Relaxed crystal structures

La3O4 (P-3m1), relaxed in r2SCAN:
{"group": "P-3m1", "cell": {"a": 3.992, "c": 9.853}, "sites": [["La", "1a", 0, 0, 0], ["La", "2d", "1/3", "2/3", 0.3388], ["O", "2d", "1/3", "2/3", 0.1044], ["O", "2d", "1/3", "2/3", 0.6033]]}

La3O4 (P-31m), relaxed in r2SCAN:
{"group": "P-31m", "cell": {"a": 6.874, "c": 6.199}, "sites": [["La", "6k", 0.3402, 0, 0.2511], ["O", "6k", 0.3305, 0, 0.6466], ["O", "2c", "1/3", "2/3", 0]]}

La3O4 (C2/m), relaxed in r2SCAN:
{"group": "C2/m", "cell": {"a": 14.21, "b": 3.96, "c": 9.286, "beta": 103.17}, "sites": [["La", "4i", 0.6409, 0, 0.5224], ["La", "4i", 0.698, 0, 0.1412], ["La", "4i", 0.9721, 0, 0.2042], ["O", "4i", 0.1672, 0, 0.3351], ["O", "4i", 0.8277, 0, 0.0098], ["O", "4i", 0.8396, 0, 0.3317], ["O", "4i", 0.4917, 0, 0.3436]]}

La3O4 (P-3m1), relaxed in r2SCAN:
{"group": "P-3m1", "cell": {"a": 3.936, "c": 102.059}, "sites": [["La", "1a", 0, 0, 0], ["La", "2d", "1/3", "2/3", 0.9708], ["La", "2d", "1/3", "2/3", 0.0645], ["La", "2d", "1/3", "2/3", 0.1247], ["La", "2d", "1/3", "2/3", 0.1847], ["La", "2d", "1/3", "2/3", 0.2447], ["La", "2d", "1/3", "2/3", 0.3047], ["La", "2d", "1/3", "2/3", 0.3647], ["La", "2d", "1/3", "2/3", 0.4248], ["La", "2d", "1/3", "2/3", 0.4848], ["La", "2d", "1/3", "2/3", 0.5448], ["La", "2d", "1/3", "2/3", 0.6048], ["La", "2d", "1/3", "2/3", 0.6648], ["La", "2d", "1/3", "2/3", 0.7248], ["La", "2d", "1/3", "2/3", 0.7848], ["La", "2d", "1/3", "2/3", 0.8448], ["La", "2d", "1/3", "2/3", 0.9048], ["O", "2d", "1/3", "2/3", 0.0887], ["O", "2d", "1/3", "2/3", 0.1487], ["O", "2d", "1/3", "2/3", 0.2087], ["O", "2d", "1/3", "2/3", 0.2687], ["O", "2d", "1/3", "2/3", 0.3287], ["O", "2d", "1/3", "2/3", 0.3887], ["O", "2d", "1/3", "2/3", 0.4488], ["O", "2d", "1/3", "2/3", 0.5088], ["O", "2d", "1/3", "2/3", 0.5688], ["O", "2d", "1/3", "2/3", 0.6288], ["O", "2d", "1/3", "2/3", 0.6888], ["O", "2d", "1/3", "2/3", 0.7488], ["O", "2d", "1/3", "2/3", 0.8088], ["O", "2d", "1/3", "2/3", 0.8689], ["O", "2d", "1/3", "2/3", 0.9292], ["O", "2c", 0, 0, 0.1099], ["O", "2c", 0, 0, 0.1699], ["O", "2c", 0, 0, 0.2299], ["O", "2c", 0, 0, 0.29], ["O", "2c", 0, 0, 0.35], ["O", "2c", 0, 0, 0.41], ["O", "2c", 0, 0, 0.47]]}

La3O4 (R-3m), relaxed in r2SCAN:
{"group": "R-3m", "cell": {"a": 4.053, "c": 29.61}, "sites": [["La", "3a", 0, 0, 0], ["La", "6c", 0, 0, 0.2283], ["O", "6c", 0, 0, 0.0944], ["O", "6c", 0, 0, 0.3028]]}

La3O4 (Pnma), relaxed in r2SCAN:
{"group": "Pnma", "cell": {"a": 10.344, "b": 3.623, "c": 12.353}, "sites": [["La", "4c", 0.7428, 0.25, 0.6389], ["La", "4c", 0.4301, 0.25, 0.1198], ["La", "4c", 0.3953, 0.25, 0.6055], ["O", "4c", 0.2362, 0.25, 0.2182], ["O", "4c", 0.1475, 0.25, 0.4873], ["O", "4c", 0.4737, 0.25, 0.7951], ["O", "4c", 0.4312, 0.25, 0.4073]]}

La3O4 (R-3m), relaxed in r2SCAN:
{"group": "R-3m", "cell": {"a": 3.963, "c": 57.734}, "sites": [["La", "6c", 0, 0, 0.2012], ["La", "6c", 0, 0, 0.3066], ["La", "6c", 0, 0, 0.4117], ["O", "6c", 0, 0, 0.2437], ["O", "6c", 0, 0, 0.3488], ["O", "6c", 0, 0, 0.4545], ["O", "6c", 0, 0, 0.0526]]}

La3O4 (C2/m), relaxed in r2SCAN:
{"group": "C2/m", "cell": {"a": 93.674, "b": 3.944, "c": 6.835, "beta": 90.96}, "sites": [["La", "4i", 0.0166, 0, 0.3372], ["La", "4i", 0.0486, 0, 0.6774], ["La", "4i", 0.0818, 0, 0.3517], ["La", "4i", 0.1139, 0, 0.692], ["La", "4i", 0.147, 0, 0.3662], ["La", "4i", 0.179, 0, 0.7064], ["La", "4i", 0.2124, 0, 0.3811], ["La", "4i", 0.2499, 0, 0.7429], ["La", "4i", 0.2877, 0, 0.1189], ["La", "4i", 0.321, 0, 0.7933], ["La", "4i", 0.353, 0, 0.1336], ["La", "4i", 0.3862, 0, 0.808], ["La", "4i", 0.4182, 0, 0.1483], ["La", "4i", 0.4514, 0, 0.8226], ["La", "4i", 0.4834, 0, 0.1628], ["O", "4i", 0.0096, 0, 0.6688], ["O", "4i", 0.0326, 0, 0.0073], ["O", "4i", 0.0557, 0, 0.3458], ["O", "4i", 0.0748, 0, 0.6833], ["O", "4i", 0.0978, 0, 0.0218], ["O", "4i", 0.1208, 0, 0.3604], ["O", "4i", 0.14, 0, 0.6979], ["O", "4i", 0.163, 0, 0.0368], ["O", "4i", 0.186, 0, 0.3751], ["O", "4i", 0.2056, 0, 0.7128], ["O", "4i", 0.2944, 0, 0.7876], ["O", "4i", 0.3141, 0, 0.1252], ["O", "4i", 0.337, 0, 0.4639], ["O", "4i", 0.3601, 0, 0.8021], ["O", "4i", 0.3791, 0, 0.1397], ["O", "4i", 0.4022, 0, 0.4781], ["O", "4i", 0.4252, 0, 0.8167], ["O", "4i", 0.4444, 0, 0.1542], ["O", "4i", 0.4674, 0, 0.4927], ["O", "4i", 0.4904, 0, 0.8312]]}

La3O4 (P63/mmc), relaxed in r2SCAN:
{"group": "P6_3/mmc", "cell": {"a": 3.956, "c": 38.321}, "sites": [["La", "4f", "1/3", "2/3", 0.8006], ["La", "4f", "1/3", "2/3", 0.9597], ["La", "4f", "1/3", "2/3", 0.1185], ["O", "4f", "1/3", "2/3", 0.8645], ["O", "4f", "1/3", "2/3", 0.0234], ["O", "4f", "1/3", "2/3", 0.1825], ["O", "4e", 0, 0, 0.0795]]}

La3O4 (R-3m), relaxed in r2SCAN:
{"group": "R-3m", "cell": {"a": 3.924, "c": 166.904}, "sites": [["La", "6c", 0, 0, 0.0288], ["La", "6c", 0, 0, 0.0655], ["La", "6c", 0, 0, 0.1023], ["La", "6c", 0, 0, 0.1392], ["La", "6c", 0, 0, 0.176], ["La", "6c", 0, 0, 0.2129], ["La", "6c", 0, 0, 0.2497], ["La", "6c", 0, 0, 0.2865], ["La", "6c", 0, 0, 0.3235], ["O", "6c", 0, 0, 0.0508], ["O", "6c", 0, 0, 0.0876], ["O", "6c", 0, 0, 0.1245], ["O", "6c", 0, 0, 0.1613], ["O", "6c", 0, 0, 0.1981], ["O", "6c", 0, 0, 0.235], ["O", "6c", 0, 0, 0.2718], ["O", "6c", 0, 0, 0.3092], ["O", "6c", 0, 0, 0.3708], ["O", "6c", 0, 0, 0.4079], ["O", "6c", 0, 0, 0.4447], ["O", "6c", 0, 0, 0.4816]]}

La3O4 (P-3m1), relaxed in r2SCAN:
{"group": "P-3m1", "cell": {"a": 3.926, "c": 83.35}, "sites": [["La", "1a", 0, 0, 0], ["La", "2d", "1/3", "2/3", 0.0384], ["La", "2d", "1/3", "2/3", 0.1127], ["La", "2d", "1/3", "2/3", 0.1864], ["La", "2d", "1/3", "2/3", 0.2601], ["La", "2d", "1/3", "2/3", 0.3339], ["La", "2d", "1/3", "2/3", 0.4076], ["La", "2d", "1/3", "2/3", 0.4813], ["La", "2d", "1/3", "2/3", 0.555], ["La", "2d", "1/3", "2/3", 0.6287], ["La", "2d", "1/3", "2/3", 0.7024], ["La", "2d", "1/3", "2/3", 0.7762], ["La", "2d", "1/3", "2/3", 0.8499], ["La", "2d", "1/3", "2/3", 0.9235], ["O", "2d", "1/3", "2/3", 0.0678], ["O", "2d", "1/3", "2/3", 0.1422], ["O", "2d", "1/3", "2/3", 0.2159], ["O", "2d", "1/3", "2/3", 0.2896], ["O", "2d", "1/3", "2/3", 0.3633], ["O", "2d", "1/3", "2/3", 0.437], ["O", "2d", "1/3", "2/3", 0.5107], ["O", "2d", "1/3", "2/3", 0.5845], ["O", "2d", "1/3", "2/3", 0.6582], ["O", "2d", "1/3", "2/3", 0.7319], ["O", "2d", "1/3", "2/3", 0.8056], ["O", "2d", "1/3", "2/3", 0.8793], ["O", "2c", 0, 0, 0.0943], ["O", "2c", 0, 0, 0.1683], ["O", "2c", 0, 0, 0.242], ["O", "2c", 0, 0, 0.3157], ["O", "2c", 0, 0, 0.3894], ["O", "2c", 0, 0, 0.4631]]}
